Relaxed structures: amorphous SiO2/HfO2 with an oxide layer of 50% Na and 50% W

Each slab has the added oxide between SiO2 below and HfO2 above. Learned potentials melted, quenched and relaxed it. DFT then relaxed only its middle, for up to 12 steps.

A slab (Hf24Na4O110Si24W4), relaxed in r2SCAN:
166
Lattice="10.5 0 0 0 10.5 0 0 0 30" pbc="T T F"
O 8.124 0.929 5.47
O 7.974 6.078 5.614
O 0.269 1.223 5.742
O 9.106 3.44 5.67
O 7.489 8.835 5.687
O 5.513 0.102 5.783
Si 9.298 1.867 6.108
Si 7.098 10.354 6.131
O 2.879 0.58 6.282
O 4.642 2.486 6.375
Si 8.251 4.642 6.392
O 5.643 7.14 6.407
Si 7.268 7.373 6.367
O 1.047 9.253 6.546
O 6.774 4.021 6.592
O 4.247 4.987 6.629
Si 1.318 0.357 6.662
Si 4.408 0.924 6.666
O 2.831 7.26 6.726
Si 4.265 6.544 7.049
Si 5.257 3.793 7.061
Si 1.547 7.996 7.453
O 7.22 0.104 7.743
O 9.171 1.807 7.728
O 0.276 7.023 7.735
O 9.016 5.047 7.782
O 8.074 7.434 7.801
O 1.049 0.831 8.199
O 4.71 0.629 8.256
Si 9.333 6.546 8.355
O 5.75 8.758 8.56
O 5.366 3.629 8.674
O 4.401 6.579 8.671
Si 6.03 10.327 8.797
Si 10.263 1.562 8.88
O 2.059 8.61 8.86
O 2.837 3.448 9.233
O 0.266 2.948 9.574
Si 5.173 7.646 9.583
Si 4.324 3.558 9.856
O 9.637 0.576 10.016
O 9.418 6.591 9.956
O 6.245 0.222 10.33
Si 1.637 3.191 10.397
Si 2.522 8.414 10.363
O 6.229 6.826 10.462
O 4.132 8.418 10.55
O 2.008 6.923 10.649
O 2.022 1.827 11.171
O 1.976 9.635 11.218
O 4.706 3.577 11.325
O 1.568 4.46 11.39
O 9.477 8.781 11.387
Si 9.42 7.155 11.488
Si 9.457 10.41 11.501
Si 1.623 6 11.912
Si 6.551 10.336 11.891
Si 6.579 7.169 12.024
O 8.044 0.396 12.147
Si 1.73 0.498 12.056
O 6.554 8.762 12.099
O 8.077 6.636 12.237
O 0.146 6.513 12.325
O 0.167 0.424 12.438
O 5.378 0.399 12.866
O 2.759 6.305 13.014
O 5.444 6.521 12.977
O 2.756 0.477 13.293
Na 5.823 3.318 13.296
O 3.986 8.662 13.56
Si 4.046 7.039 13.693
Si 4.136 10.258 13.751
O 10.08 2.149 14.638
O 7.574 3.725 14.694
O 7.481 7.891 14.925
O 4.238 3.039 14.962
O 4.104 6.561 15.194
O 4.35 0.189 15.306
O 10.11 4.968 15.262
W 9.213 3.46 15.409
Na 6.754 5.749 15.411
O 7.751 10.448 16.064
W 4.218 1.845 16.203
W 7.593 8.753 16.448
Na 9.946 0.698 16.794
Na 0.522 6.267 16.816
W 3.807 6.11 17.036
O 5.354 5.244 17.082
O 2.77 2.022 17.208
O 9.187 2.986 17.159
O 2.595 4.86 17.2
O 2.614 7.626 17.21
O 9.182 8.208 17.18
O 5.994 8.267 17.22
O 5.569 2.148 17.284
O 0.504 1.73 18.886
O 4.197 6.687 18.853
O 7.67 1.738 19.036
O 0.532 4.27 18.997
O 0.527 6.958 18.987
O 0.632 9.472 18.987
O 7.592 9.484 19.005
Hf 2.148 3.043 19.067
O 7.62 4.267 19.054
O 7.616 6.988 19.089
O 4.081 9.322 19.083
Hf 6.048 3.004 19.204
O 4.109 3.787 19.172
Hf 2.276 8.13 19.182
Hf 9.332 2.929 19.301
Hf 5.893 8.128 19.32
Hf 9.347 8.136 19.336
O 2.549 1.416 20.267
O 5.631 1.392 20.377
Hf 0.625 0.331 20.461
Hf 7.611 0.323 20.496
Hf 4.073 0.118 20.599
Hf 4.105 5.376 20.552
Hf 0.587 5.585 20.551
Hf 7.606 5.598 20.575
O 2.421 6.653 20.631
O 9.388 1.432 20.779
O 5.764 6.645 20.769
O 9.364 6.706 20.848
O 2.275 4.122 20.941
O 5.895 4.122 20.993
O 9.356 4.17 20.995
O 2.301 9.424 21.002
O 5.888 9.401 21
O 9.353 9.436 20.951
O 0.596 0.041 22.659
O 4.095 0.048 22.656
O 7.595 0.049 22.658
O 0.599 5.291 22.663
O 4.096 5.3 22.66
O 7.595 5.301 22.663
O 0.596 8.015 22.844
O 0.598 2.765 22.853
O 4.096 2.774 22.856
O 7.599 2.775 22.851
O 4.097 8.022 22.858
O 7.595 8.022 22.856
Hf 2.346 3.887 23.146
Hf 5.848 3.891 23.141
Hf 9.35 3.889 23.145
Hf 2.345 9.136 23.137
Hf 5.846 9.139 23.143
Hf 9.347 9.138 23.139
Hf 0.596 1.298 24.244
Hf 4.095 1.301 24.242
Hf 7.596 1.305 24.24
Hf 0.596 6.553 24.242
Hf 4.096 6.551 24.247
Hf 7.596 6.554 24.247
O 2.345 0.006 24.609
O 5.843 0.011 24.613
O 9.345 0.008 24.611
O 2.349 5.258 24.617
O 5.844 5.26 24.615
O 9.346 5.26 24.616
O 2.344 2.447 24.674
O 9.346 2.45 24.671
O 5.849 2.451 24.666
O 2.341 7.7 24.669
O 5.846 7.702 24.675
O 9.35 7.702 24.667

A slab (Hf24Na4O110Si24W4), relaxed in r2SCAN:
166
Lattice="10.5 0 0 0 10.5 0 0 0 30" pbc="T T F"
O 7.371 4.934 5.481
O 4.651 5.591 5.453
O 1.428 1.684 5.728
O 9.384 2.866 5.723
O 2.756 3.813 5.689
O 6.246 7.569 5.668
O 9.777 0.232 5.993
Si 6.162 5.963 5.97
O 4.251 1.66 6.155
Si 10.389 1.69 6.297
O 6.855 2.518 6.333
Si 8.045 3.649 6.309
Si 3.29 5.213 6.272
O 2.093 6.323 6.284
O 6.211 10.37 6.294
Si 2.782 2.344 6.377
O 8.3 8.687 6.441
O 0.492 8.458 6.631
Si 6.706 8.83 6.614
Si 5.757 1.38 6.768
Si 9.676 9.382 6.876
Si 1.117 7.121 7.323
O 6.214 5.723 7.576
O 8.59 4.231 7.749
O 3.717 4.89 7.802
O 10.267 6.33 7.808
O 10.495 1.789 7.928
O 2.528 2.356 7.996
O 6.161 8.542 8.111
O 5.701 1.542 8.381
O 9.468 9.701 8.447
O 0.676 4.146 8.613
Si 9.78 4.975 8.575
Si 5.046 5.304 8.607
O 2.06 7.514 8.594
Si 1.121 2.605 8.77
O 4.686 6.655 9.4
O 5.551 4.046 9.464
Si 5.491 8.06 9.478
Si 5.577 2.45 9.706
O 4.51 9.239 10.032
Si 9.838 9.573 9.989
O 9.321 5.2 10.136
O 0.892 9.175 10.144
Si 1.692 7.762 10.156
O 1.221 2.243 10.337
O 4.198 2.038 10.45
O 1.016 6.386 10.604
O 6.807 2.122 10.716
O 6.553 7.775 10.655
O 9.49 0.44 10.776
O 9.068 8.365 10.751
Si 10.362 5.574 11.36
O 2.748 7.986 11.352
Si 3.849 9.127 11.533
O 6.707 10.162 11.643
Si 1.12 2.702 11.899
O 3.292 0.07 11.99
Si 3.868 1.587 11.957
O 0.482 4.198 11.99
Si 6.465 8.61 12.034
Si 6.744 1.216 12.06
Si 9.534 0.582 12.404
Si 9.128 8.11 12.364
O 2.659 2.55 12.523
O 9.786 6.618 12.501
O 4.95 8.572 12.603
O 0.237 1.616 12.729
O 5.302 1.612 12.779
O 8.14 1.313 12.895
O 7.625 8.043 12.995
O 9.751 9.534 12.965
Na 2.62 2.347 14.944
O 0.905 3.81 15.017
O 8.877 5.042 15.525
O 4.202 5.576 15.543
O 1.635 0.425 15.65
O 4.62 2.829 16.083
W 10.035 3.881 16.1
O 9.306 2.217 16.283
O 1.279 8.204 16.269
W 4.674 4.466 16.766
W 1.476 9.791 16.954
Na 5.185 1.033 17.443
Na 1.875 6.322 17.436
Na 8.193 6.472 17.371
O 6.251 4.999 17.523
O 0.115 4.572 17.678
O 3.126 9.818 17.757
O 10.355 10.179 17.805
O 7.126 10.259 17.81
Hf 8.444 1.258 17.9
O 3.325 4.551 17.992
O 7.063 2.579 18.26
O 9.433 2.525 19.279
O 8.628 8.168 19.406
O 1.524 8.265 19.429
O 4.78 3.062 19.519
Hf 6.712 4.191 19.49
O 8.546 5.247 19.515
O 5.118 8.299 19.492
O 5.057 0.316 19.606
O 1.817 3.1 19.621
O 1.602 0.266 19.728
O 1.765 5.512 19.681
Hf 6.82 9.522 19.718
O 8.619 0.241 19.767
Hf 10.457 4.22 19.805
O 4.929 5.438 19.783
Hf 3.366 9.522 19.84
Hf 10.339 9.475 19.897
W 3.335 4.25 20.069
O 6.975 2.812 21
Hf 8.558 6.821 21.007
Hf 5.181 1.638 21.09
Hf 1.609 1.657 21.137
Hf 8.74 1.731 21.138
Hf 1.553 6.984 21.089
Hf 5.184 6.985 21.098
O 3.333 8.031 21.288
O 6.907 8.066 21.278
O 10.347 5.554 21.441
O 10.311 8.06 21.356
O 3.393 0.347 21.539
O 6.798 0.302 21.521
O 3.388 2.949 21.456
O 10.436 2.907 21.457
O 6.843 5.549 21.474
O 10.38 0.312 21.563
O 3.293 5.46 21.56
O 1.613 1.436 23.215
O 5.107 1.434 23.209
O 8.616 1.437 23.207
O 1.613 6.684 23.212
O 5.11 6.685 23.212
O 8.614 6.688 23.209
O 1.611 4.162 23.405
O 5.108 4.164 23.401
O 8.61 4.166 23.402
O 1.613 9.411 23.403
O 5.109 9.413 23.407
O 8.613 9.417 23.403
Hf 3.36 0.032 23.701
Hf 6.861 0.031 23.694
Hf 10.364 0.033 23.696
Hf 3.359 5.283 23.696
Hf 6.859 5.282 23.695
Hf 10.36 5.282 23.695
Hf 1.61 2.698 24.797
Hf 5.109 2.697 24.79
Hf 8.61 2.696 24.79
Hf 1.611 7.947 24.794
Hf 5.11 7.946 24.795
Hf 8.612 7.949 24.791
O 3.362 1.409 25.169
O 6.861 1.407 25.16
O 10.361 1.408 25.167
O 3.36 3.85 25.223
O 6.857 3.847 25.216
O 10.358 3.849 25.22
O 3.36 6.657 25.167
O 6.862 6.658 25.163
O 10.361 6.659 25.163
O 3.359 9.099 25.227
O 6.861 9.098 25.22
O 10.361 9.101 25.221

A slab (Hf24Na4O110Si24W4), relaxed in r2SCAN:
166
Lattice="10.5 0 0 0 10.5 0 0 0 30" pbc="T T F"
O 0.847 8.879 5.359
O 0.932 1.259 5.575
O 0.265 6.257 5.686
O 2.784 7.264 5.701
Si 1.23 7.497 6.129
Si 0.783 10.255 6.21
O 1.045 3.868 6.28
O 8.918 4.305 6.348
O 5.348 8.243 6.311
O 4.71 5.647 6.439
Si 10.377 4.962 6.593
Si 4.135 7.156 6.558
Si 1.398 2.364 6.704
O 9.794 10.191 6.806
O 8.168 1.87 6.93
O 2.973 2.084 7.005
O 4.761 0.127 7.096
O 6.418 3.913 7.126
O 2.071 10.156 7.228
Si 7.937 3.423 7.303
O 7.31 9.97 7.311
Si 5.804 9.42 7.379
Si 8.584 0.428 7.553
Si 3.33 0.616 7.635
Si 5.347 4.935 7.755
O 1.03 7.616 7.759
O 0.608 2.029 8.085
O 3.703 7.353 8.117
O 10.328 5.417 8.155
O 4.253 4.157 8.664
O 5.888 6.121 8.777
O 8.192 3.64 8.876
Si 0.256 6.779 8.924
O 5.713 8.797 8.883
O 9.165 0.664 9.075
O 3.46 0.611 9.242
Si 4.938 7.411 9.174
Si 0.097 1.305 9.432
O 9.408 7.431 9.519
O 1.029 0.147 9.973
O 1.315 6.588 10.103
Si 7.523 3.505 10.345
Si 4.537 3.985 10.299
Si 2.563 10.497 10.539
O 7.073 1.981 10.65
O 0.008 2.445 10.56
O 6.146 4.385 10.64
O 2.583 8.822 10.729
O 4.53 2.465 10.847
O 5.186 7.626 10.827
O 5.581 10.37 10.76
O 7.751 8.832 10.902
O 3.407 4.846 11.076
Si 9.02 7.796 11.073
Si 6.161 8.925 11.247
Si 5.669 1.387 11.257
Si 1.526 7.727 11.251
O 8.641 3.989 11.442
O 0.045 8.362 11.639
Si 10.121 3.373 11.786
O 2.892 0.666 11.899
O 0.823 4.398 12.098
O 8.634 6.691 12.113
Si 2.348 5.089 12.352
O 2.019 6.729 12.472
Na 7.08 5.286 12.675
O 5.83 1.292 12.892
O 6.125 9.111 12.908
O 9.794 2.396 13.105
Na 3.062 2.113 13.474
Na 10.193 7.042 13.584
Si 6.472 0.002 13.655
O 8.118 0.216 13.708
O 2.971 4.487 13.661
W 9.579 1.115 14.438
O 0.91 0.792 14.478
O 7.082 3.865 14.646
O 5.965 0.026 15.183
Na 4.544 4.71 15.165
O 4.397 2.566 15.56
O 9.068 7.358 15.563
O 9.735 9.963 15.62
O 3.254 0.236 15.7
O 9.097 2.114 15.765
O 2.097 8.304 16.08
Hf 1.349 10.102 16.096
W 4.774 1.025 16.253
W 7.471 3.734 16.338
O 9.073 4.616 16.525
Si 8.944 8.738 16.473
O 6.658 2.13 16.872
O 6.289 4.968 16.905
Hf 10.103 6.307 17.034
O 7.522 9.043 17.103
Hf 3.195 7.569 17.646
O 10.111 8.325 17.57
O 1.395 0.832 17.659
O 1.487 6.123 17.719
O 4.642 8.895 17.667
O 4.644 1.043 18.025
O 4.531 6.338 18.588
O 10.267 3.052 18.711
O 7.568 3.593 18.721
Hf 6.303 8.802 18.779
O 4.865 3.593 18.888
O 9.62 6.029 18.911
O 7.178 6.966 18.945
O 9.95 0.14 19.12
Hf 6.252 5.173 19.087
O 6.978 0.14 19.204
W 0.642 1.593 19.174
Hf 6.202 1.979 19.185
O 2.506 7.834 19.492
Hf 0.993 6.355 19.801
O 2.206 2.196 19.905
Hf 8.953 3.643 20.405
Hf 8.582 0.145 20.545
Hf 3.708 3.448 20.502
O 2.555 5.247 20.459
Hf 3.996 6.87 20.527
Hf 8.642 6.991 20.533
O 5.223 8.398 20.629
O 7.876 8.789 20.617
O 7.762 1.987 20.662
O 7.689 5.149 20.721
O 0.001 7.876 20.715
O 5.069 1.938 20.863
O 5.122 5.167 20.922
O 10.341 1.69 20.956
O 10.393 5.045 21.001
O 3.923 3.385 22.59
O 9.17 3.383 22.586
O 3.918 6.877 22.592
O 9.167 6.877 22.593
O 3.921 10.376 22.593
O 9.17 10.374 22.591
O 1.196 3.38 22.786
O 6.447 3.378 22.782
O 1.193 6.879 22.795
O 6.444 6.877 22.789
O 1.195 10.376 22.789
O 6.445 10.377 22.786
Hf 0.084 1.628 23.073
Hf 5.333 1.628 23.075
Hf 0.08 5.128 23.079
Hf 5.33 5.127 23.074
Hf 0.081 8.628 23.082
Hf 5.33 8.626 23.076
Hf 2.668 3.379 24.174
Hf 7.918 3.379 24.17
Hf 2.667 6.877 24.178
Hf 7.915 6.876 24.177
Hf 2.666 10.376 24.177
Hf 7.916 10.376 24.174
O 3.961 1.63 24.545
O 9.209 1.63 24.54
O 3.959 5.127 24.548
O 3.958 8.627 24.547
O 1.52 1.629 24.6
O 6.77 1.63 24.6
O 1.518 5.126 24.606
O 6.768 5.126 24.599
O 9.209 5.127 24.55
O 1.518 8.63 24.609
O 6.768 8.628 24.602
O 9.208 8.628 24.552
